Relaxed structures from a DFT study of a Mo vacancy near the interface of h-BN on monolayer MoS2

They can include metastable forms and reference structures, such as a clean host or a free molecule. Learned potentials proposed many of the starting structures, and made any amorphous part.

A periodic cell (B252Mo51N252S104), relaxed in HSE06+D3(BJ):
659
Lattice="11.4385 19.8119 0 -11.4384 19.8119 0 0 0 16.3476" pbc="T T T"
S 0.586 2.888 1.544
S 2.778 5.236 1.55
S -0.31 5.845 1.535
S -1.29 9.244 1.535
S -4.308 9.906 1.547
S 4.125 10.628 1.524
S 0.997 11.405 1.55
S -2.109 12.224 1.544
S -5.17 12.934 1.54
S 6.312 12.9 1.543
S 3.226 13.67 1.55
S 0.137 14.452 1.545
S -2.955 15.226 1.543
S 8.502 15.17 1.544
S 5.422 15.941 1.545
S -6.03 15.959 1.545
S -9.105 16.692 1.543
S 2.341 16.717 1.547
S -0.736 17.49 1.546
S 7.62 18.21 1.544
S -3.817 18.251 1.545
S -6.896 18.991 1.546
S 4.542 18.99 1.546
S -9.976 19.711 1.542
S 1.469 19.767 1.546
S -1.606 20.529 1.546
S 9.817 20.464 1.539
S -4.686 21.285 1.546
S 6.74 21.256 1.545
S -7.765 22.019 1.545
S 3.677 22.048 1.548
S 0.598 22.807 1.546
S 8.931 23.488 1.547
S -2.482 23.566 1.546
S 5.888 24.338 1.548
S 2.804 25.09 1.547
S -0.278 25.848 1.546
S -3.355 26.609 1.544
S -6.425 27.369 1.524
S 5.01 27.374 1.548
S 1.919 28.134 1.547
S -1.168 28.896 1.546
S 4.086 30.436 1.544
S 1.018 31.184 1.545
S -2.057 31.941 1.545
S 3.207 33.475 1.544
S 0.136 34.222 1.544
S -0.741 37.254 1.543
S -3.292 6.826 1.578
S -5.56 24.321 1.55
S -4.257 29.657 1.555
S 1.549 8.222 2.055
Mo -1.181 2.407 3.08
Mo 1.013 4.651 3.08
Mo -2.003 5.426 3.08
Mo 3.336 6.987 3.08
Mo -2.948 8.695 3.08
Mo 2.402 10.22 3.08
Mo -0.808 10.96 3.08
Mo -3.861 11.685 3.08
Mo -6.915 12.405 3.08
Mo 4.56 12.399 3.08
Mo 1.455 13.18 3.08
Mo -1.637 13.977 3.08
Mo -4.714 14.703 3.08
Mo 6.744 14.671 3.08
Mo -7.786 15.437 3.08
Mo 3.663 15.444 3.08
Mo 0.581 16.221 3.08
Mo 8.94 16.943 3.08
Mo -2.501 16.991 3.08
Mo -5.577 17.733 3.08
Mo 5.861 17.715 3.08
Mo -8.656 18.462 3.08
Mo 2.784 18.492 3.08
Mo -0.29 19.263 3.08
Mo -3.368 20.022 3.08
Mo 8.06 19.979 3.08
Mo -6.446 20.764 3.08
Mo 4.984 20.763 3.08
Mo -9.521 21.47 3.08
Mo 1.915 21.541 3.08
Mo -1.162 22.301 3.08
Mo 7.174 23.027 3.08
Mo -4.24 23.057 3.08
Mo -7.324 23.794 3.08
Mo 4.125 23.825 3.08
Mo 1.042 24.582 3.08
Mo -2.039 25.341 3.08
Mo -5.109 26.104 3.08
Mo 6.344 26.115 3.08
Mo 3.245 26.867 3.08
Mo 0.157 27.627 3.08
Mo -2.926 28.385 3.08
Mo -6.03 29.146 3.08
Mo 5.398 29.17 3.08
Mo 2.338 29.918 3.08
Mo -0.738 30.674 3.08
Mo -3.815 31.441 3.08
Mo 1.454 32.96 3.08
Mo -1.62 33.715 3.08
Mo 0.578 35.994 3.08
Mo -0.299 39.021 3.08
S 1.547 8.222 4.102
S 0.586 2.888 4.617
S 2.778 5.236 4.611
S -0.31 5.845 4.625
S -3.292 6.826 4.583
S -1.291 9.244 4.625
S -4.309 9.906 4.613
S 4.125 10.628 4.636
S 0.997 11.405 4.61
S -2.109 12.224 4.616
S -5.17 12.934 4.62
S 6.312 12.9 4.617
S 3.226 13.67 4.61
S 0.137 14.452 4.615
S -2.955 15.226 4.617
S 8.502 15.17 4.616
S 5.422 15.941 4.615
S -6.03 15.959 4.615
S -9.105 16.692 4.617
S 2.341 16.717 4.614
S -0.736 17.49 4.614
S 7.62 18.21 4.616
S -3.817 18.251 4.615
S -6.896 18.991 4.614
S 4.542 18.99 4.615
S -9.976 19.711 4.619
S 1.469 19.767 4.614
S -1.606 20.529 4.615
S 9.817 20.464 4.621
S -4.686 21.285 4.614
S 6.74 21.256 4.615
S -7.765 22.019 4.615
S 3.677 22.048 4.613
S 0.598 22.807 4.614
S 8.931 23.488 4.613
S -2.482 23.566 4.615
S -5.56 24.321 4.61
S 5.888 24.338 4.612
S 2.804 25.09 4.613
S -0.278 25.848 4.614
S -3.355 26.609 4.616
S -6.425 27.369 4.635
S 5.01 27.374 4.612
S 1.919 28.134 4.613
S -1.168 28.896 4.614
S -4.257 29.657 4.605
S 4.086 30.436 4.616
S 1.018 31.184 4.615
S -2.057 31.941 4.615
S 3.207 33.475 4.616
S 0.136 34.222 4.616
S -0.741 37.254 4.617
B 0.05 1.224 7.881
N -1.039 2.168 7.878
B 1.684 3.111 7.895
B -0.766 3.584 7.902
N 0.596 4.055 7.911
N -1.855 4.527 7.923
B 0.866 5.47 7.931
N 2.229 5.942 7.917
B 2.501 7.356 7.902
B 0.048 7.827 7.948
N 3.863 7.829 7.887
N 1.412 8.3 7.894
B -4.85 8.771 7.898
N -3.489 9.243 7.92
B 4.136 9.244 7.883
B 1.683 9.716 7.903
N 5.498 9.715 7.876
B -0.768 10.185 7.936
N 3.046 10.187 7.886
B -3.217 10.657 7.905
N 0.594 10.658 7.922
B -5.669 11.131 7.879
N -1.856 11.13 7.92
B 5.771 11.131 7.879
N -4.307 11.602 7.883
B 3.319 11.603 7.885
N -6.758 12.075 7.882
B 0.867 12.073 7.898
N 4.681 12.075 7.88
B -1.584 12.545 7.899
N 2.229 12.545 7.889
B -4.035 13.018 7.901
N -0.222 13.017 7.89
B 7.404 13.018 7.901
B -6.485 13.49 7.912
N -2.673 13.49 7.9
B 4.953 13.491 7.911
N -5.124 13.962 7.925
B 2.503 13.961 7.904
N 6.315 13.962 7.923
N -7.574 14.433 7.931
B 0.051 14.433 7.888
N 3.864 14.433 7.93
B -2.401 14.905 7.912
N 1.413 14.904 7.9
N -1.039 15.377 7.894
N 7.948 15.849 7.947
B 1.686 16.32 7.92
B -0.767 16.792 7.901
N 0.596 17.262 7.903
N -1.857 17.735 7.917
N 9.582 17.735 7.918
B -10.57 18.677 7.906
B 0.869 18.677 7.904
N -9.208 19.148 7.934
B -1.584 19.15 7.902
N 2.23 19.148 7.93
B 9.854 19.15 7.904
N -0.222 19.621 7.882
N 11.217 19.621 7.884
N -2.674 20.093 7.912
N 8.764 20.093 7.915
B -8.936 20.564 7.917
N -5.125 20.564 7.949
B 2.502 20.564 7.915
N -7.575 21.035 7.931
B 0.051 21.036 7.881
N 3.863 21.035 7.928
N -10.026 21.507 7.887
B -2.401 21.508 7.895
N 1.413 21.508 7.887
B 9.037 21.508 7.895
B -4.852 21.978 7.91
N -1.039 21.98 7.882
B 6.586 21.979 7.911
B -7.303 22.45 7.902
N -3.49 22.451 7.897
B 4.136 22.451 7.902
N 7.948 22.451 7.897
N -5.941 22.922 7.893
B 1.685 22.924 7.899
N 5.497 22.922 7.893
N -8.392 23.395 7.893
B -0.766 23.396 7.911
N 3.046 23.395 7.896
B -3.216 23.867 7.907
N 0.596 23.868 7.922
B 8.222 23.867 7.903
B -5.668 24.338 7.885
N -1.855 24.339 7.931
B 5.77 24.338 7.886
B -8.12 24.81 7.895
N -4.306 24.81 7.901
B 3.318 24.811 7.906
N 7.132 24.81 7.898
N -6.758 25.282 7.881
N 4.68 25.282 7.889
N 2.229 25.755 7.944
B -4.032 26.225 7.921
B 7.406 26.225 7.915
B -6.485 26.697 7.888
B 4.953 26.698 7.896
N -5.122 27.168 7.901
B 2.501 27.169 7.948
N 6.315 27.168 7.899
N 3.862 27.641 7.913
B -4.85 28.583 7.902
N -3.489 29.055 7.931
B 4.135 29.055 7.9
N 5.497 29.527 7.878
N 3.045 29.999 7.912
B -3.217 30.47 7.916
N 0.594 30.47 7.949
N -1.856 30.941 7.93
N -4.306 31.414 7.888
B 3.318 31.414 7.895
B 0.867 31.885 7.911
B -1.584 32.357 7.904
N 2.229 32.357 7.898
N -0.222 32.829 7.895
N -2.673 33.301 7.898
B 2.503 33.773 7.907
B 0.051 34.244 7.889
B -2.401 34.717 7.909
N 1.413 34.716 7.901
N -1.039 35.188 7.892
B 1.686 36.131 7.921
B -0.767 36.604 7.901
N 0.596 37.074 7.905
B -1.583 5.942 7.95
N -0.221 6.414 7.968
N -2.672 6.885 7.954
B -2.4 8.299 7.951
N -1.038 8.771 7.971
B -4.852 15.377 7.961
B 6.587 15.377 7.957
B -7.302 15.848 7.967
N -3.49 15.849 7.951
B 4.137 15.848 7.966
N -5.941 16.32 7.995
N 5.498 16.32 7.993
N -8.391 16.791 7.964
N 3.048 16.791 7.963
B -3.219 17.263 7.953
B 8.22 17.264 7.952
B -5.669 17.734 7.999
B 5.77 17.735 7.998
B -8.119 18.206 7.969
N -4.308 18.206 7.984
B 3.32 18.206 7.967
N 7.131 18.206 7.984
N -6.758 18.677 7.996
N 4.68 18.677 7.995
B -4.035 19.621 7.951
B 7.403 19.621 7.953
B -6.486 20.092 7.962
B 4.952 20.092 7.961
N 6.313 20.564 7.951
B 0.868 25.283 7.956
B -1.582 25.754 7.967
N -0.221 26.226 7.993
N -2.671 26.697 7.965
B 0.051 27.64 7.997
B -2.399 28.111 7.969
N 1.412 28.112 7.982
N -1.039 28.583 7.995
B 1.684 29.527 7.95
B -0.766 29.998 7.962
N 0.05 1.224 11.254
B -1.039 2.168 11.254
N 1.684 3.111 11.254
N -0.767 3.583 11.254
B 0.595 4.055 11.254
B -1.856 4.527 11.254
N 0.867 5.47 11.254
N -1.584 5.942 11.254
B 2.229 5.941 11.254
B -0.222 6.413 11.254
B -2.673 6.885 11.254
N 2.501 7.357 11.254
N 0.05 7.829 11.254
B 3.863 7.828 11.254
N -2.401 8.3 11.254
B 1.411 8.3 11.254
N -4.852 8.772 11.254
B -1.039 8.772 11.254
B -3.49 9.244 11.254
N 4.135 9.244 11.254
N 1.684 9.715 11.254
B 5.497 9.715 11.254
N -0.767 10.187 11.254
B 3.046 10.187 11.254
N -3.218 10.659 11.254
B 0.594 10.659 11.254
N -5.669 11.131 11.254
B -1.856 11.131 11.254
N 5.769 11.131 11.254
B -4.307 11.602 11.254
N 3.318 11.602 11.254
B -6.758 12.074 11.254
N 0.867 12.074 11.254
B 4.68 12.074 11.254
N -1.584 12.546 11.254
B 2.228 12.546 11.254
N -4.035 13.017 11.254
B -0.222 13.018 11.254
N 7.404 13.017 11.254
N -6.486 13.489 11.254
B -2.673 13.489 11.254
N 4.952 13.489 11.254
B -5.124 13.961 11.254
N 2.501 13.961 11.254
B 6.314 13.961 11.254
B -7.575 14.433 11.254
N 0.05 14.433 11.254
B 3.863 14.433 11.254
N -2.401 14.904 11.254
B 1.412 14.904 11.254
N -4.852 15.376 11.254
B -1.039 15.376 11.254
N 6.587 15.376 11.254
N -7.303 15.848 11.254
B -3.49 15.848 11.254
N 4.135 15.847 11.254
B 7.948 15.848 11.254
B -5.941 16.319 11.254
N 1.684 16.319 11.254
B 5.497 16.319 11.254
B -8.393 16.791 11.254
N -0.767 16.791 11.254
B 3.046 16.791 11.254
N -3.218 17.263 11.254
B 0.595 17.263 11.254
N 8.221 17.263 11.254
N -5.669 17.735 11.254
B -1.856 17.735 11.254
N 5.769 17.735 11.254
B 9.582 17.735 11.254
N -8.12 18.206 11.254
B -4.307 18.206 11.254
N 3.318 18.206 11.254
B 7.131 18.206 11.254
N -10.571 18.678 11.254
B -6.758 18.678 11.254
N 0.867 18.678 11.254
B 4.68 18.678 11.254
B -9.21 19.15 11.254
N -1.584 19.15 11.254
B 2.229 19.15 11.254
N 9.855 19.15 11.254
N -4.035 19.622 11.254
B -0.222 19.621 11.254
N 7.404 19.622 11.254
B 11.216 19.621 11.254
N -6.486 20.093 11.254
B -2.673 20.093 11.254
N 4.952 20.093 11.254
B 8.765 20.093 11.254
N -8.937 20.565 11.254
B -5.124 20.565 11.254
N 2.501 20.565 11.254
B 6.314 20.565 11.254
B -7.575 21.037 11.254
N 0.05 21.037 11.254
B 3.863 21.037 11.254
B -10.027 21.508 11.254
N -2.401 21.508 11.254
B 1.412 21.508 11.254
N 9.038 21.508 11.254
N -4.852 21.98 11.254
B -1.039 21.98 11.254
N 6.586 21.98 11.254
N -7.303 22.452 11.254
B -3.49 22.452 11.254
N 4.135 22.452 11.254
B 7.948 22.452 11.254
B -5.941 22.923 11.254
N 1.684 22.923 11.254
B 5.497 22.924 11.254
B -8.393 23.395 11.254
N -0.767 23.395 11.254
B 3.046 23.395 11.254
N -3.218 23.867 11.254
B 0.595 23.867 11.254
N 8.22 23.867 11.254
N -5.669 24.339 11.254
B -1.856 24.339 11.254
N 5.769 24.339 11.254
N -8.12 24.81 11.254
B -4.307 24.81 11.254
N 3.318 24.81 11.254
B 7.131 24.81 11.254
B -6.759 25.282 11.254
N 0.867 25.282 11.254
B 4.68 25.282 11.254
N -1.584 25.754 11.254
B 2.229 25.754 11.254
N -4.035 26.225 11.254
B -0.222 26.225 11.254
N 7.403 26.225 11.254
N -6.486 26.697 11.254
B -2.673 26.697 11.254
N 4.952 26.697 11.254
B -5.124 27.169 11.254
N 2.501 27.169 11.254
B 6.314 27.169 11.254
N 0.05 27.641 11.254
B 3.863 27.64 11.254
N -2.401 28.112 11.254
B 1.412 28.112 11.254
N -4.852 28.584 11.254
B -1.039 28.584 11.254
B -3.49 29.056 11.254
N 4.135 29.056 11.254
N 1.684 29.528 11.254
B 5.497 29.527 11.254
N -0.767 29.999 11.254
B 3.046 29.999 11.254
N -3.218 30.471 11.254
B 0.595 30.471 11.254
B -1.856 30.943 11.254
B -4.307 31.414 11.254
N 3.318 31.414 11.254
N 0.867 31.886 11.254
N -1.584 32.358 11.254
B 2.229 32.358 11.254
B -0.222 32.829 11.254
B -2.673 33.301 11.254
N 2.501 33.773 11.254
N 0.05 34.244 11.254
N -2.401 34.716 11.254
B 1.412 34.716 11.254
B -1.039 35.188 11.254
N 1.684 36.131 11.254
N -0.767 36.603 11.254
B 0.595 37.075 11.254
N -0.221 6.414 14.54
N -1.038 8.771 14.537
B -4.852 15.377 14.547
B -7.302 15.848 14.541
B 4.137 15.848 14.542
N -5.941 16.32 14.513
N 5.498 16.32 14.515
N -8.391 16.791 14.544
N 3.048 16.791 14.545
B -5.669 17.734 14.509
B 5.77 17.735 14.51
B -8.119 18.205 14.539
N -4.308 18.206 14.523
B 3.32 18.206 14.541
N 7.131 18.206 14.523
N -6.758 18.677 14.512
N 4.681 18.677 14.513
B -6.486 20.092 14.546
B 4.953 20.092 14.546
B -1.582 25.754 14.54
N -0.221 26.226 14.515
N -2.671 26.697 14.542
B 0.051 27.64 14.511
B -2.399 28.111 14.539
N 1.412 28.112 14.526
N -1.038 28.583 14.512
B -0.766 29.998 14.546
B 0.051 1.224 14.627
N -1.039 2.168 14.629
B 1.684 3.112 14.613
B -0.766 3.584 14.606
N 0.596 4.055 14.597
N -1.855 4.527 14.585
B 0.866 5.471 14.576
B -1.582 5.942 14.558
N 2.229 5.942 14.591
N -2.671 6.885 14.554
B 2.502 7.356 14.605
B 0.048 7.828 14.559
N 3.863 7.829 14.62
B -2.399 8.3 14.557
N 1.412 8.3 14.614
B -4.85 8.772 14.61
N -3.489 9.243 14.587
B 4.136 9.244 14.625
B 1.683 9.716 14.604
N 5.498 9.715 14.632
B -0.768 10.185 14.572
N 3.046 10.187 14.622
B -3.217 10.658 14.602
N 0.594 10.658 14.586
B -5.668 11.13 14.629
N -1.856 11.13 14.588
B 5.771 11.131 14.629
N -4.306 11.602 14.625
B 3.319 11.603 14.623
N -6.758 12.075 14.626
B 0.867 12.073 14.609
N 4.681 12.075 14.628
B -1.584 12.545 14.608
N 2.229 12.546 14.619
B -4.035 13.018 14.607
N -0.222 13.017 14.618
B 7.404 13.018 14.607
B -6.485 13.49 14.595
N -2.673 13.49 14.608
B 4.954 13.491 14.597
N -5.124 13.962 14.582
B 2.503 13.961 14.604
N 6.315 13.962 14.585
N -7.574 14.433 14.577
B 0.051 14.433 14.62
N 3.865 14.433 14.578
B -2.401 14.905 14.596
N 1.413 14.904 14.608
N -1.039 15.376 14.614
B 6.587 15.377 14.55
N -3.49 15.849 14.557
N 7.948 15.849 14.561
B 1.686 16.319 14.588
B -0.766 16.792 14.607
B -3.218 17.263 14.555
N 0.596 17.262 14.605
B 8.22 17.264 14.556
N -1.857 17.735 14.591
N 9.582 17.735 14.59
B -10.57 18.677 14.601
B 0.869 18.677 14.604
N -9.208 19.148 14.574
B -1.584 19.149 14.606
N 2.23 19.148 14.578
B 9.854 19.149 14.603
B -4.035 19.621 14.557
N -0.222 19.621 14.626
B 7.403 19.621 14.555
N 11.217 19.62 14.623
N -2.674 20.093 14.596
N 8.764 20.092 14.593
B -8.936 20.563 14.59
N -5.125 20.564 14.559
B 2.502 20.564 14.593
N 6.314 20.564 14.557
N -7.575 21.035 14.577
B 0.051 21.036 14.627
N 3.864 21.035 14.579
N -10.025 21.507 14.62
B -2.401 21.508 14.613
N 1.413 21.508 14.621
B 9.037 21.508 14.613
B -4.852 21.978 14.598
N -1.038 21.98 14.626
B 6.586 21.979 14.597
B -7.303 22.45 14.606
N -3.49 22.451 14.611
B 4.136 22.451 14.606
N 7.948 22.451 14.611
N -5.941 22.922 14.615
B 1.685 22.924 14.608
N 5.497 22.922 14.614
N -8.392 23.395 14.615
B -0.765 23.396 14.596
N 3.046 23.395 14.611
B -3.216 23.867 14.601
N 0.596 23.868 14.586
B 8.222 23.867 14.604
B -5.668 24.338 14.623
N -1.854 24.339 14.576
B 5.77 24.338 14.622
B -8.12 24.81 14.613
N -4.305 24.81 14.607
B 3.318 24.811 14.602
N 7.133 24.81 14.61
N -6.758 25.282 14.626
B 0.868 25.283 14.552
N 4.68 25.282 14.619
N 2.229 25.755 14.563
B -4.032 26.225 14.586
B 7.406 26.225 14.593
B -6.484 26.697 14.62
B 4.953 26.697 14.612
N -5.122 27.168 14.606
B 2.501 27.169 14.559
N 6.316 27.168 14.609
N 3.863 27.641 14.595
B -4.85 28.583 14.606
N -3.488 29.054 14.577
B 4.135 29.055 14.608
B 1.684 29.527 14.557
N 5.497 29.527 14.63
N 3.045 29.999 14.596
B -3.216 30.47 14.592
N 0.595 30.47 14.558
N -1.855 30.941 14.578
N -4.306 31.414 14.62
B 3.319 31.414 14.613
B 0.867 31.885 14.596
B -1.583 32.357 14.604
N 2.229 32.357 14.61
N -0.222 32.828 14.613
N -2.673 33.301 14.61
B 2.503 33.773 14.601
B 0.051 34.244 14.619
B -2.401 34.717 14.599
N 1.413 34.716 14.607
N -1.039 35.188 14.616
B 1.686 36.131 14.586
B -0.766 36.604 14.607
N 0.596 37.074 14.603
